Relaxed surfaces of Tl2TiNb12O33 (Cmmm)

Miller indices refer to the conventional cell with roughly a = 8.8 Å, b = 43.0 Å, c = 3.8 Å. A slab's termination, or an adsorbate's site, needn't be the most stable one. Unless it was free, the lattice is the bulk crystal's, which may come from another functional.

A (010) slab (12 Nb, 33 O, 1 Ti and 2 Tl atoms), relaxed in r2SCAN with the first 32 atoms held:
48
Lattice="3.7814 0 0 0 8.7823 0 0 0 35.6842" pbc="T T F"
O 1.891 1.382 11.642
O 1.891 7.4 11.642
O 1.891 4.391 11.832
Nb 0 4.391 12.427
Nb 1.891 0 12.805
O 0 0 13.408
O 0 2.99 13.57
O 0 5.793 13.57
O 1.891 1.411 14.615
O 1.891 7.372 14.615
Nb 0 1.697 15.172
Nb 0 7.085 15.172
O 0 0 16.082
O 0 2.921 16.454
O 0 5.861 16.454
Ti 0 4.391 17.842
O 1.891 4.391 17.842
O 0 2.921 19.23
O 0 5.861 19.23
O 0 0 19.603
Nb 0 1.697 20.512
Nb 0 7.085 20.512
O 1.891 1.411 21.069
O 1.891 7.372 21.069
O 0 2.99 22.114
O 0 5.793 22.114
O 0 0 22.276
Nb 1.891 0 22.879
Nb 0 4.391 23.257
O 1.891 4.391 23.852
O 1.891 1.382 24.042
O 1.891 7.4 24.042
Tl 0 0 7.589
O 1.891 1.53 8.727
O 1.891 7.252 8.727
O 1.891 4.391 9.126
Nb 1.891 2.701 10.051
Nb 1.891 6.081 10.051
O 0 2.98 10.608
O 0 5.802 10.608
O 0 2.98 25.076
O 0 5.802 25.076
Nb 1.891 2.701 25.633
Nb 1.891 6.081 25.633
O 1.891 4.391 26.558
O 1.891 1.53 26.957
O 1.891 7.252 26.957
Tl 0 0 28.095

A (150) slab (24 Nb, 66 O, 2 Ti and 4 Tl atoms), relaxed in r2SCAN with the first 42 atoms held:
96
Lattice="3.7814 0 0 0 30.7981 0 0 0 29.2154" pbc="T T F"
O 0 0.021 11.61
O 0 8.282 11.57
O 1.891 24.669 11.601
O 1.891 1.873 11.739
O 1.891 28.595 11.899
Nb 1.891 30.396 12.04
Nb 1.891 26.55 12.115
O 1.891 20.938 13.144
O 1.891 12.66 13.297
Nb 1.891 19.196 13.329
Tl 0 22.982 13.315
O 0 10.626 13.353
O 1.891 16.737 13.402
O 0 6.336 13.549
O 0 18.6 13.512
O 0 2.266 13.591
O 0 14.519 13.659
Nb 0 16.319 13.827
O 1.891 30.566 13.838
Nb 0 12.474 13.894
O 1.891 26.394 13.86
Nb 0 6.309 15.321
Nb 0 2.464 15.389
O 1.891 19.015 15.377
O 1.891 23.187 15.356
O 0 4.264 15.556
O 0 16.517 15.624
O 0 0.182 15.704
O 0 12.447 15.667
O 1.891 2.046 15.813
O 1.891 6.123 15.919
O 0 8.157 15.863
Tl 0 26.599 15.9
Nb 1.891 30.385 15.887
O 1.891 28.642 16.071
Nb 1.891 23.031 17.101
Nb 1.891 19.185 17.176
O 1.891 20.985 17.316
O 1.891 16.91 17.477
O 0 10.5 17.646
O 0 18.762 17.605
O 1.891 24.912 17.615
O 0 26.663 7.266
O 0 0.215 7.409
Nb 0 26.9 8.946
O 1.891 12.562 9.061
Nb 0 30.721 9.074
O 1.891 17.149 9.224
O 0 28.733 9.189
O 0 24.522 9.288
O 1.891 26.385 9.504
O 0 1.939 9.739
Tl 0 19.834 9.827
Nb 1.891 24.136 9.815
O 1.891 30.668 9.778
O 1.891 22.388 9.863
Nb 1.891 12.857 10.732
O 1.891 14.688 10.895
Nb 1.891 16.71 10.884
O 1.891 10.437 11.082
O 1.891 6.293 11.34
O 0 12.301 11.302
Nb 0 2.421 11.466
O 0 4.311 11.46
O 0 16.597 11.528
O 1.891 18.684 11.451
Nb 0 10.058 11.586
O 0 26.626 11.566
Ti 0 6.146 11.65
Nb 0 8.725 17.629
Ti 0 12.637 17.565
O 0 22.955 17.649
O 0 2.185 17.687
Nb 0 16.362 17.749
O 1.891 0.099 17.765
O 0 14.472 17.755
O 0 6.481 17.914
O 1.891 12.49 17.876
O 1.891 8.346 18.133
Nb 1.891 2.072 18.331
O 1.891 4.095 18.321
Nb 1.891 5.925 18.483
O 1.891 18.912 19.437
Nb 1.891 25.445 19.401
O 1.891 27.193 19.352
Tl 0 29.747 19.389
O 0 16.843 19.477
O 1.891 23.196 19.712
O 0 25.059 19.928
O 1.891 1.634 19.992
O 0 20.848 20.026
Nb 0 18.86 20.141
O 1.891 6.221 20.154
Nb 0 22.681 20.27
O 0 18.568 21.806
O 0 22.917 21.949

A (021) slab (36 Nb, 99 O, 3 Ti and 6 Tl atoms), relaxed in r2SCAN with the first 48 atoms held:
144
Lattice="8.7823 0 0 4.3912 21.9263 0 0 0 25.4575" pbc="T T F"
O 2.981 2.2 11.115
O 5.802 2.2 11.115
O 2.986 13.491 11.172
O 5.796 13.491 11.172
Nb 4.391 3.983 11.427
Nb 4.391 15.288 11.487
O 8.782 4.942 11.595
O 3.009 5.129 11.627
O 5.773 5.129 11.627
O 8.782 16.254 11.656
O 5.793 16.414 11.684
O 11.772 16.414 11.684
Nb 1.702 6.693 11.901
Nb 7.081 6.693 11.901
Nb 7.085 17.992 11.96
Nb 10.48 17.992 11.96
O 8.782 7.631 12.066
O 2.814 8.026 12.135
O 5.968 8.026 12.135
O 8.782 18.888 12.117
O 5.861 19.255 12.181
O 11.703 19.255 12.181
Ti 4.391 20.622 12.421
O 1.47 0.063 12.66
O 7.312 0.063 12.66
O 4.391 0.43 12.724
O 7.205 11.292 12.706
O 10.359 11.292 12.706
O 4.391 11.686 12.776
Nb 2.694 1.326 12.881
Nb 6.088 1.326 12.881
Nb 2.689 12.625 12.94
Nb 6.093 12.625 12.94
O 1.401 2.904 13.157
O 7.381 2.904 13.157
O 4.391 3.063 13.185
O 7.4 14.189 13.214
O 10.165 14.189 13.214
O 4.391 14.376 13.246
Nb 8.782 4.029 13.354
Nb 8.782 15.334 13.414
O 1.405 5.827 13.669
O 7.377 5.827 13.669
O 7.372 17.117 13.726
O 10.193 17.117 13.726
Tl 4.391 8.991 14.223
Tl 8.782 9.674 14.343
O 4.391 20.296 14.283
O 2.965 5.578 7.326
O 5.817 5.578 7.326
O 8.782 7.693 7.443
O 5.874 17.119 7.418
O 11.691 17.119 7.418
O 3.074 2.795 7.471
O 5.708 2.795 7.471
O 3.066 14.341 7.464
O 5.716 14.341 7.464
Nb 4.391 4.291 7.637
O 8.782 19.205 7.588
Nb 4.391 15.66 7.681
O 8.782 5.269 7.941
O 8.782 16.811 7.99
Nb 1.668 6.86 8.053
Nb 7.115 6.86 8.053
Nb 7.064 18.385 8.139
Nb 10.501 18.385 8.139
O 2.634 8.299 8.268
O 6.149 8.299 8.268
O 5.877 19.778 8.268
O 11.687 19.778 8.268
O 1.419 0.558 8.697
O 7.363 0.558 8.697
Ti 4.391 21.063 8.799
O 7.191 11.967 8.934
O 10.373 11.967 8.934
O 4.391 12.477 9.026
O 4.391 1.066 9.097
Nb 2.633 1.863 9.062
Nb 6.15 1.863 9.062
Nb 6.124 13.319 9.153
Nb 11.441 13.319 9.153
O 4.391 4.027 9.439
O 1.416 3.37 9.501
O 7.367 3.37 9.501
O 7.364 14.845 9.523
O 10.201 14.845 9.523
O 4.391 15.349 9.503
Nb 8.782 4.507 9.623
Nb 8.782 15.96 9.631
Tl 4.391 9.574 9.744
O 1.425 6.378 9.889
O 7.357 6.378 9.889
Tl 8.782 10.228 9.86
O 7.312 17.837 9.943
O 10.253 17.837 9.943
O 4.391 20.836 10.451
O 2.956 1.579 14.884
O 5.827 1.579 14.884
O 2.933 12.839 14.967
O 5.849 12.839 14.967
Nb 4.391 3.422 15.193
Nb 4.391 14.736 15.226
O 8.782 4.032 15.343
O 2.982 4.566 15.302
O 5.8 4.566 15.302
O 8.782 15.276 15.4
O 5.809 15.842 15.367
O 11.755 15.842 15.367
Nb 1.727 6.05 15.712
Nb 7.055 6.05 15.712
O 8.782 6.958 15.755
Nb 7.035 17.39 15.754
Nb 10.53 17.39 15.754
O 8.782 18.181 15.828
O 2.795 7.43 16.017
O 5.987 7.43 16.017
O 5.892 18.69 16.035
O 11.673 18.69 16.035
Ti 4.391 20.146 16.398
O 5.963 21.588 16.476
O 11.602 21.588 16.476
Nb 2.689 1.019 16.684
Nb 6.093 1.019 16.684
O 6.979 10.849 16.733
O 10.586 10.849 16.733
Nb 2.719 12.391 16.81
Nb 6.064 12.391 16.81
O 4.391 2.629 16.855
O 4.391 13.887 16.904
Nb 8.782 3.663 17.145
O 4.391 0.194 17.216
Nb 8.782 15.032 17.217
O 1.445 2.338 17.398
O 7.337 2.338 17.398
O 1.309 5.117 17.361
O 7.473 5.117 17.361
O 7.452 16.377 17.408
O 10.113 16.377 17.408
O 4.391 11.513 17.479
O 7.347 13.587 17.526
O 10.218 13.587 17.526
Tl 4.391 8.716 17.662
Tl 8.782 9.407 17.729
O 4.391 19.922 18.01

A (021) slab (36 Nb, 99 O, 3 Ti and 6 Tl atoms), relaxed in r2SCAN with the first 60 atoms held:
144
Lattice="8.7823 0 0 4.3912 21.9263 0 0 0 27.5307" pbc="T T F"
O 1.401 2.251 11.566
O 7.381 2.251 11.566
O 4.391 2.411 11.594
O 7.4 13.537 11.622
O 10.165 13.537 11.622
O 4.391 13.723 11.655
Nb 8.782 3.377 11.763
Nb 8.782 14.682 11.823
O 1.405 5.174 12.077
O 7.377 5.174 12.077
O 7.372 16.465 12.135
O 10.193 16.465 12.135
Tl 4.391 8.339 12.631
O 4.391 19.644 12.691
Tl 8.782 9.022 12.751
O 2.981 0.896 13.248
O 5.802 0.896 13.248
O 2.986 12.187 13.305
O 5.796 12.187 13.305
Nb 4.391 2.679 13.56
Nb 4.391 13.984 13.62
O 8.782 3.638 13.728
O 3.009 3.824 13.76
O 5.773 3.824 13.76
O 8.782 14.95 13.789
O 5.793 15.11 13.817
O 11.772 15.11 13.817
Nb 1.702 5.388 14.034
Nb 7.081 5.388 14.034
Nb 7.085 16.688 14.093
Nb 10.48 16.688 14.093
O 8.782 6.327 14.199
O 8.782 17.584 14.25
O 2.814 6.722 14.268
O 5.968 6.722 14.268
O 5.861 17.951 14.314
O 11.703 17.951 14.314
Ti 4.391 19.318 14.554
O 7.205 9.988 14.839
O 10.359 9.988 14.839
O 5.861 20.685 14.793
O 11.703 20.685 14.793
O 4.391 10.382 14.909
O 8.782 21.052 14.857
Nb 2.694 0.022 15.014
Nb 6.088 0.022 15.014
Nb 2.689 11.321 15.073
Nb 6.093 11.321 15.073
O 1.401 1.599 15.29
O 7.381 1.599 15.29
O 4.391 1.759 15.318
O 7.4 12.885 15.347
O 10.165 12.885 15.347
O 4.391 13.071 15.379
Nb 8.782 2.725 15.487
Nb 8.782 14.03 15.547
O 1.405 4.522 15.802
O 7.377 4.522 15.802
O 7.372 15.813 15.859
O 10.193 15.813 15.859
O 4.391 12.521 6.799
O 7.36 14.518 7.396
O 10.205 14.518 7.396
O 7.032 11.647 7.456
O 10.532 11.647 7.456
Nb 2.724 13.087 7.663
Nb 6.058 13.087 7.663
O 4.391 14.639 8.073
Nb 8.782 15.646 8.139
O 7.464 17.078 8.477
O 10.101 17.078 8.477
Tl 8.782 10.114 8.639
Tl 4.391 8.762 9.278
O 3.056 1.661 9.55
O 5.727 1.661 9.55
O 2.972 4.428 9.579
O 5.811 4.428 9.579
O 8.782 6.569 9.609
O 2.967 12.976 9.561
O 5.815 12.976 9.561
Nb 4.391 3.008 9.808
Nb 4.391 14.771 9.912
O 8.782 15.302 9.939
O 8.782 4.193 10.067
Nb 1.664 5.685 10.233
Nb 7.119 5.685 10.233
O 5.821 15.858 10.204
O 11.744 15.858 10.204
Nb 7.038 17.412 10.314
Nb 10.526 17.412 10.314
O 2.646 7.161 10.363
O 6.136 7.161 10.363
O 5.809 18.74 10.425
O 11.755 18.74 10.425
O 8.782 18.182 10.577
O 5.808 21.374 10.937
O 11.757 21.374 10.937
Ti 4.391 19.965 11.048
O 7.183 10.68 11.097
O 10.381 10.68 11.097
O 4.391 11.071 11.063
O 8.782 21.765 11.104
Nb 2.667 0.71 11.24
Nb 6.115 0.71 11.24
Nb 2.697 12.017 11.362
Nb 6.086 12.017 11.362
O 4.391 19.003 16.237
Tl 8.782 8.299 16.296
Tl 4.391 7.539 16.879
O 2.95 0.203 16.993
O 5.832 0.203 16.993
O 3.07 11.621 17.001
O 5.712 11.621 17.001
Nb 4.391 13.012 17.268
Nb 4.391 2.029 17.369
O 2.968 3.161 17.429
O 5.814 3.161 17.429
O 8.782 14.239 17.401
O 8.782 2.66 17.459
Nb 7.077 15.757 17.759
Nb 10.488 15.757 17.759
Nb 1.728 4.65 17.867
Nb 7.054 4.65 17.867
O 8.782 5.509 17.919
O 2.964 14.27 17.903
O 5.819 14.27 17.903
O 5.963 17.124 17.991
O 11.601 17.124 17.991
O 2.796 6.016 18.076
O 5.986 6.016 18.076
Ti 4.391 18.613 18.382
O 8.782 16.39 18.531
O 5.96 20.091 18.513
O 11.605 20.091 18.513
Nb 7.051 21.475 18.776
Nb 10.513 21.475 18.776
O 4.391 1.204 18.996
Nb 8.782 2.258 19.273
O 8.782 20.683 19.288
O 1.44 0.833 19.495
O 7.342 0.833 19.495
O 1.318 3.627 19.515
O 7.465 3.627 19.515
O 4.391 18.306 19.971

A (021) slab (60 Nb, 165 O, 5 Ti and 10 Tl atoms), relaxed in r2SCAN with the first 60 atoms held:
240
Lattice="8.7823 0 0 4.3912 21.9263 0 0 0 34.9801" pbc="T T F"
O 1.401 1.599 15.29
O 7.381 1.599 15.29
O 4.391 1.759 15.318
O 7.4 12.885 15.347
O 10.165 12.885 15.347
O 4.391 13.071 15.379
Nb 8.782 2.725 15.487
Nb 8.782 14.03 15.547
O 1.405 4.522 15.802
O 7.377 4.522 15.802
O 7.372 15.813 15.859
O 10.193 15.813 15.859
Tl 4.391 7.687 16.356
O 4.391 18.992 16.416
Tl 8.782 8.37 16.476
O 2.981 0.244 16.972
O 5.802 0.244 16.972
O 2.986 11.535 17.03
O 5.796 11.535 17.03
Nb 4.391 2.027 17.285
Nb 4.391 13.332 17.344
O 8.782 2.986 17.452
O 3.009 3.172 17.485
O 5.773 3.172 17.485
O 8.782 14.298 17.514
O 2.99 14.458 17.542
O 5.793 14.458 17.542
Nb 1.702 4.736 17.759
Nb 7.081 4.736 17.759
Nb 7.085 16.035 17.818
Nb 10.48 16.035 17.818
O 8.782 5.675 17.923
O 2.814 6.069 17.992
O 5.968 6.069 17.992
O 8.782 16.931 17.975
O 5.861 17.298 18.039
O 11.703 17.298 18.039
Ti 4.391 18.666 18.278
O 5.861 20.033 18.518
O 11.703 20.033 18.518
O 7.205 9.335 18.564
O 10.359 9.335 18.564
O 4.391 9.73 18.633
O 8.782 20.4 18.582
Nb 7.085 21.296 18.739
Nb 10.48 21.296 18.739
Nb 2.689 10.669 18.798
Nb 6.093 10.669 18.798
O 1.401 0.947 19.015
O 7.381 0.947 19.015
O 4.391 1.107 19.043
O 7.4 12.233 19.071
O 10.165 12.233 19.071
O 4.391 12.419 19.104
Nb 8.782 2.073 19.212
Nb 8.782 13.378 19.272
O 1.405 3.87 19.527
O 7.377 3.87 19.527
O 7.372 15.161 19.584
O 10.193 15.161 19.584
O 4.391 12.532 6.804
O 7.363 14.498 7.387
O 10.202 14.498 7.387
O 7.022 11.638 7.484
O 10.543 11.638 7.484
Nb 2.725 13.086 7.673
Nb 6.058 13.086 7.673
O 4.391 14.647 8.097
Nb 8.782 15.62 8.147
O 7.46 17.051 8.449
O 10.105 17.051 8.449
Tl 8.782 10.091 8.631
O 2.964 4.412 9.448
O 5.819 4.412 9.448
Tl 4.391 8.764 9.372
O 8.782 6.469 9.536
O 3.066 1.649 9.575
O 5.716 1.649 9.575
O 2.959 12.999 9.577
O 5.824 12.999 9.577
Nb 4.391 3.064 9.782
Nb 4.391 14.77 9.934
O 8.782 15.293 9.952
O 8.782 4.066 10.053
Nb 1.67 5.642 10.178
Nb 7.112 5.642 10.178
O 5.825 15.853 10.236
O 11.74 15.853 10.236
O 2.636 7.119 10.319
O 6.146 7.119 10.319
Nb 7.045 17.409 10.282
Nb 10.52 17.409 10.282
O 5.812 18.72 10.397
O 11.752 18.72 10.397
O 8.782 18.202 10.526
O 5.809 21.346 10.871
O 11.755 21.346 10.871
Ti 4.391 19.945 11.044
O 7.197 10.704 11.062
O 10.368 10.704 11.062
O 4.391 11.083 11.053
O 8.782 21.778 11.119
Nb 2.656 0.68 11.197
Nb 6.127 0.68 11.197
Nb 2.697 12.024 11.359
Nb 6.085 12.024 11.359
O 1.433 2.186 11.638
O 7.349 2.186 11.638
O 4.391 2.759 11.587
Nb 8.782 3.294 11.737
O 7.4 13.557 11.682
O 10.165 13.557 11.682
O 4.391 13.699 11.68
Nb 8.782 14.711 11.87
O 1.451 5.125 12.005
O 7.331 5.125 12.005
O 7.418 16.511 12.124
O 10.147 16.511 12.124
Tl 8.782 9.108 12.682
O 4.391 19.658 12.674
Tl 4.391 8.255 12.876
O 3.016 0.893 13.212
O 5.766 0.893 13.212
O 2.99 12.157 13.295
O 5.793 12.157 13.295
Nb 4.391 2.651 13.596
Nb 4.391 13.999 13.625
O 8.782 3.676 13.736
O 3.003 3.805 13.783
O 5.779 3.805 13.783
O 8.782 14.977 13.805
O 5.797 15.119 13.807
O 11.768 15.119 13.807
Nb 1.692 5.341 14.043
Nb 7.09 5.341 14.043
O 8.782 6.305 14.09
Nb 7.093 16.703 14.075
Nb 10.472 16.703 14.075
O 2.805 6.693 14.22
O 5.977 6.693 14.22
O 8.782 17.6 14.282
O 5.851 17.965 14.298
O 11.714 17.965 14.298
Ti 4.391 19.289 14.733
O 7.205 9.989 14.811
O 10.36 9.989 14.811
O 5.853 20.688 14.782
O 11.711 20.688 14.782
O 4.391 10.37 14.886
O 8.782 21.057 14.858
Nb 2.696 0.029 15.006
Nb 6.087 0.029 15.006
Nb 2.687 11.32 15.093
Nb 6.095 11.32 15.093
O 4.391 18.34 19.981
Tl 8.782 7.772 20.206
Tl 4.391 6.96 20.46
O 7.384 21.485 20.67
O 10.18 21.485 20.67
O 3.012 10.867 20.755
O 5.77 10.867 20.755
Nb 4.391 1.325 21.043
Nb 4.391 12.676 21.039
O 8.782 2.309 21.164
O 3.003 2.471 21.218
O 5.779 2.471 21.218
O 8.782 13.68 21.221
O 2.988 13.803 21.223
O 5.795 13.803 21.223
Nb 7.094 15.366 21.517
Nb 10.471 15.366 21.517
Nb 1.695 4.003 21.567
Nb 7.088 4.003 21.567
O 8.782 4.993 21.696
O 5.87 16.622 21.683
O 11.695 16.622 21.683
O 8.782 16.265 21.754
O 2.8 5.327 21.875
O 5.983 5.327 21.875
Ti 4.391 17.962 22.067
O 5.872 19.341 22.14
O 11.693 19.341 22.14
O 8.782 19.664 22.273
O 4.391 9.17 22.384
Nb 7.094 20.584 22.411
Nb 10.471 20.584 22.411
O 7.202 8.633 22.452
O 10.362 8.633 22.452
Nb 2.662 10.016 22.629
Nb 6.12 10.016 22.629
O 1.406 0.223 22.652
O 7.377 0.223 22.652
O 4.391 0.333 22.737
O 7.369 11.561 22.705
O 10.195 11.561 22.705
Nb 8.782 1.34 22.893
O 4.391 12.069 22.936
Nb 8.782 12.661 23.028
O 1.359 3.1 23.285
O 7.423 3.1 23.285
O 7.326 14.481 23.33
O 10.239 14.481 23.33
Tl 8.782 6.917 23.744
O 4.391 17.656 23.725
Tl 4.391 6.14 24.403
O 7.322 20.737 24.407
O 10.242 20.737 24.407
O 3.078 10.381 24.497
O 5.704 10.381 24.497
Nb 4.391 0.625 24.79
Nb 4.391 11.804 24.76
O 8.782 12.845 24.847
O 8.782 1.188 24.881
O 2.97 1.754 24.855
O 5.812 1.754 24.855
Nb 7.061 14.461 25.221
Nb 10.504 14.461 25.221
Nb 1.725 3.232 25.341
Nb 7.057 3.232 25.341
O 8.782 4.087 25.408
O 2.951 12.986 25.461
O 5.831 12.986 25.461
O 5.952 15.82 25.471
O 11.613 15.82 25.471
O 2.802 4.587 25.566
O 5.981 4.587 25.566
Ti 4.391 17.27 25.893
O 8.782 15.045 25.971
O 5.957 18.702 25.961
O 11.608 18.702 25.961
Nb 7.06 20.083 26.195
Nb 10.505 20.083 26.195
O 8.782 21.717 26.416
Nb 8.782 0.817 26.695
O 8.782 19.274 26.7
O 5.84 21.345 26.941
O 11.724 21.345 26.941
O 1.316 2.189 26.962
O 7.466 2.189 26.962
O 4.391 16.97 27.482

A (041) slab (36 Nb, 99 O, 3 Ti and 6 Tl atoms), relaxed in r2SCAN with the first 57 atoms held:
144
Lattice="8.7823 0 0 4.3912 22.8836 0 0 0 26.7028" pbc="T T F"
O 5.793 21.917 11.194
O 11.772 21.917 11.194
O 8.782 22.07 11.248
Nb 8.782 0.112 11.572
Nb 4.391 11.525 11.562
O 4.391 17.26 11.567
O 8.782 12.45 11.886
O 2.99 12.603 11.94
O 5.793 12.603 11.94
O 1.577 7.383 12.115
O 7.205 7.383 12.115
O 1.405 1.834 12.175
O 7.377 1.834 12.175
O 4.391 7.761 12.247
Nb 7.085 14.115 12.469
Nb 10.48 14.115 12.469
Nb 2.689 8.66 12.562
Nb 6.093 8.66 12.562
O 7.372 20.305 12.633
O 10.193 20.305 12.633
O 8.782 14.973 12.77
O 5.861 15.325 12.893
O 11.703 15.325 12.893
O 7.4 10.159 13.087
O 10.165 10.159 13.087
O 4.391 10.338 13.149
Tl 4.391 4.866 13.237
Nb 8.782 22.014 13.232
Ti 4.391 16.635 13.351
Tl 8.782 5.521 13.466
Nb 8.782 11.256 13.471
O 8.782 0.049 13.553
O 3.009 0.228 13.616
O 5.773 0.228 13.616
O 5.861 17.945 13.81
O 11.703 17.945 13.81
O 8.782 18.297 13.933
Nb 1.702 1.726 14.141
Nb 7.081 1.726 14.141
O 7.372 12.965 14.069
O 10.193 12.965 14.069
Nb 7.085 19.155 14.234
Nb 10.48 19.155 14.234
O 8.782 2.626 14.456
O 2.986 8.553 14.528
O 5.796 8.553 14.528
O 2.814 3.004 14.588
O 5.968 3.004 14.588
O 5.793 20.667 14.763
O 11.772 20.667 14.763
O 8.782 20.82 14.817
Nb 4.391 10.275 15.131
O 4.391 16.01 15.136
Nb 4.391 21.746 15.141
O 8.782 11.2 15.455
O 2.99 11.354 15.509
O 5.793 11.354 15.509
O 3.076 11.166 7.44
O 5.706 11.166 7.44
Nb 4.391 12.504 7.879
O 2.943 13.909 7.873
O 5.84 13.909 7.873
O 4.391 18.29 7.969
O 8.782 13.494 8.345
O 8.782 15.951 8.378
O 7.186 8.609 8.51
O 10.378 8.609 8.51
O 4.391 9.075 8.752
Nb 7.07 15.071 8.78
Nb 10.495 15.071 8.78
Nb 2.668 9.926 8.912
Nb 6.115 9.926 8.912
O 7.442 21.721 9.087
O 10.122 21.721 9.087
O 5.969 16.394 9.217
O 11.596 16.394 9.217
Tl 8.782 6.93 9.538
Ti 4.391 17.78 9.513
Nb 4.391 0.058 9.565
O 2.969 1.581 9.59
O 5.813 1.581 9.59
O 7.359 11.331 9.593
O 10.205 11.331 9.593
O 4.391 11.86 9.62
Nb 8.782 12.432 9.835
O 8.782 3.639 9.932
Tl 4.391 5.949 9.962
O 8.782 1.223 10.062
O 5.888 19.198 10.125
O 11.676 19.198 10.125
O 8.782 19.62 10.321
Nb 1.671 2.672 10.435
Nb 7.111 2.672 10.435
O 7.345 14.212 10.478
O 10.22 14.212 10.478
Nb 7.047 20.428 10.587
Nb 10.518 20.428 10.587
O 2.621 4.103 10.93
O 6.162 4.103 10.93
O 3.009 9.781 10.979
O 5.773 9.781 10.979
O 1.382 0.581 15.773
O 7.401 0.581 15.773
O 1.742 6.318 15.888
O 7.04 6.318 15.888
Nb 7.038 12.857 16.091
Nb 10.527 12.857 16.091
O 7.312 18.968 16.248
O 10.253 18.968 16.248
Nb 2.722 7.756 16.262
Nb 6.06 7.756 16.262
O 8.782 13.67 16.34
O 2.97 14.084 16.611
O 5.813 14.084 16.611
Tl 8.782 4.508 16.735
O 4.391 6.774 16.723
O 4.391 9.191 16.673
Ti 4.391 15.562 16.751
Nb 8.782 20.748 16.871
Tl 4.391 3.438 17.049
O 7.364 8.902 17.107
O 10.2 8.902 17.107
Nb 8.782 10.345 17.116
O 4.391 21.334 17.09
O 7.366 21.838 17.164
O 10.199 21.838 17.164
O 5.869 16.721 17.48
O 11.696 16.721 17.48
O 7.444 11.641 17.59
O 10.121 11.641 17.59
Nb 1.731 0.401 17.768
Nb 7.051 0.401 17.768
Nb 7.055 18.082 17.901
Nb 10.509 18.082 17.901
O 8.782 1.187 18.075
O 2.803 1.713 18.159
O 5.979 1.713 18.159
O 8.782 17.191 18.305
O 8.782 19.622 18.336
O 5.873 19.188 18.834
O 11.692 19.188 18.834
Nb 4.391 20.72 18.829
O 5.722 21.959 19.269
O 11.843 21.959 19.269
